Relaxed structures from a DFT study of MoF3 adsorbed on Si-terminated tetragonal MoSi2(112)

They can include metastable forms and reference structures, such as a clean host or a free molecule. Learned potentials proposed many of the starting structures, and made any amorphous part.

A slab (F3Mo25Si60), relaxed in rev-vdW-DF2 with the first 48 atoms held:
88
Lattice="12.8556 0 0 -3.222 9.6417 0 0 0 25" pbc="T T F"
Si 3.178 3.18 6
Si 9.606 3.18 6
Si -0.039 6.394 6
Si 6.389 6.394 6
Si 3.172 9.608 6
Si 9.6 9.608 6
Si 5.609 2.397 6.673
Si 12.036 2.397 6.673
Si 2.392 5.611 6.673
Si 8.82 5.611 6.673
Si -0.825 8.825 6.673
Si 5.603 8.825 6.673
Mo 1.581 1.583 7.321
Mo 8.009 1.583 7.321
Mo 4.793 4.797 7.321
Mo 11.22 4.797 7.321
Mo 1.576 8.011 7.321
Mo 8.004 8.011 7.321
Si 3.982 0.769 7.968
Si 10.41 0.769 7.968
Si 0.765 3.983 7.968
Si 7.193 3.983 7.968
Si 3.977 7.197 7.968
Si 10.404 7.197 7.968
Si 3.196 3.199 8.641
Si 9.624 3.199 8.641
Si -0.02 6.413 8.641
Si 6.407 6.413 8.641
Si 3.191 9.627 8.641
Si 9.619 9.627 8.641
Mo 5.597 2.385 9.289
Mo 12.024 2.385 9.289
Mo 2.38 5.599 9.289
Mo 8.808 5.599 9.289
Mo -0.836 8.813 9.289
Mo 5.591 8.813 9.289
Si 1.57 1.571 9.937
Si 7.997 1.571 9.937
Si 4.781 4.785 9.937
Si 11.209 4.785 9.937
Si 1.564 7.999 9.937
Si 7.992 7.999 9.937
Si 4 0.787 10.609
Si 10.428 0.787 10.609
Si 0.784 4.001 10.609
Si 7.212 4.001 10.609
Si 3.995 7.215 10.609
Si 10.423 7.215 10.609
Mo 9.606 9.61 11.227
Mo 3.181 3.185 11.272
Mo 9.627 3.19 11.271
Mo -0.023 6.411 11.278
Mo 6.399 6.403 11.263
Mo 3.184 9.62 11.266
Si 5.589 2.404 11.842
Si 2.386 5.61 11.839
Si 8.825 5.608 11.845
Si 5.6 8.838 11.844
Si 12.044 2.383 11.857
Si -0.834 8.82 11.859
Si 1.568 1.559 12.586
Si 8.017 1.575 12.737
Si 4.802 4.79 12.744
Si 11.251 4.775 12.739
Si 1.576 8.019 12.739
Si 8.009 7.982 12.676
Mo 3.976 0.833 13.189
Mo 10.467 0.806 13.174
Mo 0.828 3.971 13.182
Mo 7.235 4.025 13.173
Mo -2.409 7.226 13.159
Mo 4.02 7.254 13.168
Si 9.648 3.17 13.863
Si 0.007 6.392 13.876
Si 6.421 6.357 13.867
Si 3.2 9.588 13.867
Si 3.234 3.169 14.037
Si 9.509 9.469 13.98
Si 5.794 2.321 14.299
Si 2.572 5.566 14.278
Si 8.998 5.565 14.323
Si 5.851 8.72 14.312
Si -0.628 2.317 14.368
Si -0.818 8.897 14.366
Mo 1.515 1.406 15.332
F 9.528 9.463 15.726
F 2.997 2.895 15.808
F 1.485 1.307 17.206

A slab (F3Mo25Si60, net moment 1 μB), relaxed in rev-vdW-DF2 with the first 48 atoms held:
88
Lattice="12.8556 0 0 -3.222 9.6417 0 0 0 25" pbc="T T F"
Si 3.178 3.18 6
Si 9.606 3.18 6
Si -0.039 6.394 6
Si 6.389 6.394 6
Si 3.172 9.608 6
Si 9.6 9.608 6
Si 5.609 2.397 6.673
Si 12.036 2.397 6.673
Si 2.392 5.611 6.673
Si 8.82 5.611 6.673
Si -0.825 8.825 6.673
Si 5.603 8.825 6.673
Mo 1.581 1.583 7.321
Mo 8.009 1.583 7.321
Mo 4.793 4.797 7.321
Mo 11.22 4.797 7.321
Mo 1.576 8.011 7.321
Mo 8.004 8.011 7.321
Si 3.982 0.769 7.968
Si 10.41 0.769 7.968
Si 0.765 3.983 7.968
Si 7.193 3.983 7.968
Si 3.977 7.197 7.968
Si 10.404 7.197 7.968
Si 3.196 3.199 8.641
Si 9.624 3.199 8.641
Si -0.02 6.413 8.641
Si 6.407 6.413 8.641
Si 3.191 9.627 8.641
Si 9.619 9.627 8.641
Mo 5.597 2.385 9.289
Mo 12.024 2.385 9.289
Mo 2.38 5.599 9.289
Mo 8.808 5.599 9.289
Mo -0.836 8.813 9.289
Mo 5.591 8.813 9.289
Si 1.57 1.571 9.937
Si 7.997 1.571 9.937
Si 4.781 4.785 9.937
Si 11.209 4.785 9.937
Si 1.564 7.999 9.937
Si 7.992 7.999 9.937
Si 4 0.787 10.609
Si 10.428 0.787 10.609
Si 0.784 4.001 10.609
Si 7.212 4.001 10.609
Si 3.995 7.215 10.609
Si 10.423 7.215 10.609
Mo 3.192 3.184 11.259
Mo 9.62 3.178 11.269
Mo -0.032 6.403 11.263
Mo 6.397 6.41 11.264
Mo 3.183 9.615 11.267
Mo 9.605 9.62 11.283
Si 5.603 2.405 11.85
Si 2.392 5.614 11.837
Si 12.036 2.418 11.862
Si 8.825 5.611 11.853
Si -0.83 8.825 11.851
Si 5.605 8.818 11.895
Si 1.611 1.587 12.681
Si 8.005 1.574 12.705
Si 4.799 4.782 12.74
Si 11.234 4.767 12.744
Si 1.579 7.99 12.719
Si 8.008 7.988 12.717
Mo 4.013 0.807 13.176
Mo 10.46 0.821 13.242
Mo 0.82 4.017 13.155
Mo 7.232 4.019 13.162
Mo -2.407 7.226 13.177
Mo 4.001 7.231 13.168
Si 3.216 3.15 13.865
Si 9.626 3.164 13.858
Si -0.003 6.329 13.869
Si 6.441 6.37 13.854
Si 3.194 9.589 13.86
Si 9.646 9.554 13.861
Si 5.808 2.322 14.332
Si 2.573 5.524 14.298
Si 9.01 5.53 14.346
Si -0.558 8.679 14.324
Si -0.406 2.254 14.446
Si 5.622 8.626 14.521
Mo 10.175 0.576 15.706
F -0.708 2.259 16.09
F 8.947 1.742 16.544
F 8.171 9.075 16.578
